Relaxed structures from a DFT study of one impact of a neutral 5 eV Cl atom on Si(100)-(2×1), with one Cl on each dimer atom; incident along the normal, aimed at a point 0.1 Å from the highest Si atom, on a line that passes 0.75 Å from Cl 1.9 Å above the top and 0.10 Å from Si at the top

They can include metastable forms, forms that only their symmetry keeps from distorting, and reference structures, such as a clean host or a free molecule. Many lattices were held, and may come from another functional. Learned potentials proposed many of the starting structures, and made any amorphous part.

A slab after an impact (17 Cl, 32 H and 144 Si atoms, net moment 1 μB), relaxed in r2SCAN with the first 64 atoms held:
193
Lattice="10.8715 10.8715 0 -10.8715 10.8715 0 0 0 27.6" pbc="T T F"
H 0.805 0.805 2.004
H 1.913 1.913 2.004
H -1.914 3.522 2
H 3.523 3.523 2.004
H -0.804 4.632 2
H 4.63 4.63 2.004
H -4.63 6.241 2.004
H 0.804 6.24 2
H 6.241 6.241 2.004
H -3.523 7.348 2.004
H 1.914 7.35 2
H 7.348 7.348 2.004
H -7.35 8.958 2
H -1.913 8.959 2.004
H 3.522 8.958 2
H 8.959 8.959 2.004
H -6.24 10.068 2
H -0.805 10.066 2.004
H 4.632 10.068 2
H 10.066 10.066 2.004
H -4.632 11.675 2
H 0.805 11.677 2.004
H 6.24 11.675 2
H -3.522 12.786 2
H 1.913 12.784 2.004
H 7.35 12.786 2
H -1.914 14.393 2
H 3.523 14.395 2.004
H -0.804 15.503 2
H 4.63 15.502 2.004
H 0.804 17.111 2
H 1.914 18.221 2
Si 0 0 2.927
Si -2.718 2.718 2.927
Si 2.718 2.718 2.927
Si -5.436 5.436 2.927
Si 0 5.436 2.927
Si 5.436 5.436 2.927
Si -8.154 8.154 2.927
Si -2.718 8.154 2.927
Si 2.718 8.154 2.927
Si 8.154 8.154 2.927
Si -5.436 10.872 2.927
Si 0 10.872 2.927
Si 5.436 10.872 2.927
Si -2.718 13.589 2.927
Si 2.718 13.589 2.927
Si 0 16.307 2.927
Si -1.359 1.359 4.286
Si -4.077 4.077 4.286
Si 1.359 4.077 4.286
Si -6.795 6.795 4.286
Si -1.359 6.795 4.286
Si 4.077 6.795 4.286
Si -9.513 9.513 4.286
Si -4.077 9.513 4.286
Si 1.359 9.513 4.286
Si 6.795 9.513 4.286
Si -6.795 12.231 4.286
Si -1.359 12.231 4.286
Si 4.077 12.231 4.286
Si -4.077 14.948 4.286
Si 1.359 14.948 4.286
Si -1.359 17.666 4.286
Si -0.003 2.72 5.644
Si -2.725 5.443 5.615
Si -5.435 8.152 5.644
Si 0.002 8.155 5.624
Si -8.152 10.87 5.617
Si 2.718 10.872 5.624
Si -5.433 13.589 5.623
Si 5.433 13.589 5.624
Si -2.716 16.306 5.625
Si -0.002 19.025 5.625
Si 2.72 5.436 5.653
Si 5.437 8.153 5.654
Si -2.714 10.873 5.654
Si 8.151 10.871 5.652
Si 0.001 13.589 5.655
Si 2.712 16.308 5.656
Si -1.382 4.101 6.97
Si -4.064 6.782 6.989
Si 1.351 6.817 6.991
Si -6.809 9.522 6.979
Si -1.338 9.5 6.995
Si 4.063 9.531 6.991
Si -9.496 12.215 6.977
Si -4.088 12.248 6.993
Si 1.376 12.216 6.996
Si 6.772 12.242 6.992
Si -6.772 14.937 6.99
Si 4.088 14.932 6.994
Si -1.376 14.961 6.996
Si -4.057 17.651 6.992
Si 1.332 17.677 6.999
Si -1.349 20.365 6.993
Si -2.752 2.761 8.322
Si -5.413 5.411 8.343
Si -0.036 5.469 8.321
Si -2.69 8.129 8.342
Si -8.178 8.178 8.335
Si -10.842 10.846 8.331
Si -5.457 10.886 8.33
Si -8.122 13.557 8.329
Si 2.704 8.184 8.352
Si 0.034 10.844 8.355
Si 5.407 10.893 8.355
Si -2.744 13.619 8.357
Si 2.744 13.56 8.355
Si -5.4 16.282 8.35
Si -0.042 16.333 8.363
Si -2.695 18.997 8.357
Si -1.358 1.38 9.57
Si 1.355 4.08 9.568
Si -6.798 6.796 9.613
Si 4.103 6.809 9.622
Si -4.073 9.513 9.616
Si 6.791 9.506 9.633
Si -1.357 12.229 9.624
Si 1.356 14.948 9.621
Si -4.079 4.08 9.776
Si -1.357 6.796 9.772
Si -9.508 9.509 9.766
Si 1.374 9.514 9.797
Si -6.793 12.214 9.759
Si 4.079 12.227 9.798
Si -4.077 14.951 9.801
Si -1.383 17.661 9.813
Si -0.001 2.733 10.892
Si 2.722 5.431 10.885
Si -5.436 8.155 10.932
Si -2.714 10.868 10.944
Si 8.161 10.906 10.893
Si 0.003 13.588 10.945
Si 2.716 16.31 10.938
Si 5.45 8.147 10.992
Si -2.721 5.443 11.161
Si 0.005 8.146 11.168
Si -8.149 10.866 11.157
Si 2.737 10.862 11.204
Si -5.438 13.564 11.155
Si 5.441 13.593 11.176
Si -2.747 16.308 11.236
Si 0.011 19.027 11.162
Si 3.948 4.078 12.312
Si 9.48 9.635 12.345
Si 1.295 1.44 12.362
Si -1.296 4.01 12.383
Si 1.433 6.693 12.371
Si -4.144 6.862 12.412
Si -6.73 9.447 12.414
Si -1.417 9.568 12.423
Si -4.011 12.164 12.423
Si 6.871 12.164 12.404
Si 1.298 12.29 12.427
Si -1.291 14.878 12.433
Si 4.013 15.017 12.415
Si 1.424 17.604 12.424
Si 6.738 6.896 12.524
Si 4.165 9.438 12.475
Si -0.482 0.534 13.593
Si -2.204 2.223 13.602
Si 2.194 3.217 13.6
Si 0.495 4.923 13.592
Si -5.938 5.94 13.622
Si -7.647 7.651 13.625
Si -3.223 8.655 13.623
Si 7.76 8.72 13.62
Si -4.933 10.366 13.621
Si -0.506 11.373 13.624
Si -2.21 13.078 13.628
Si 2.22 14.092 13.623
Si 0.511 15.8 13.629
Si 3.116 7.674 13.67
Si 5.983 10.384 13.664
Si 5.112 6.409 14.205
Cl -5.501 15.398 15.033
Cl 2.241 8.361 15.402
Cl -2.229 19.121 15.426
Cl 0.057 0.061 15.522
Cl -2.667 2.737 15.543
Cl 2.602 2.665 15.539
Cl 0.001 5.428 15.526
Cl -5.448 5.457 15.564
Cl -8.126 8.139 15.569
Cl -2.745 8.168 15.567
Cl -5.419 10.857 15.563
Cl -0.074 10.953 15.591
Cl 5.495 11.04 15.556
Cl -2.624 13.515 15.599
Cl 2.707 13.618 15.567
Cl 0.056 16.257 15.584
Cl 5.508 7.563 15.892
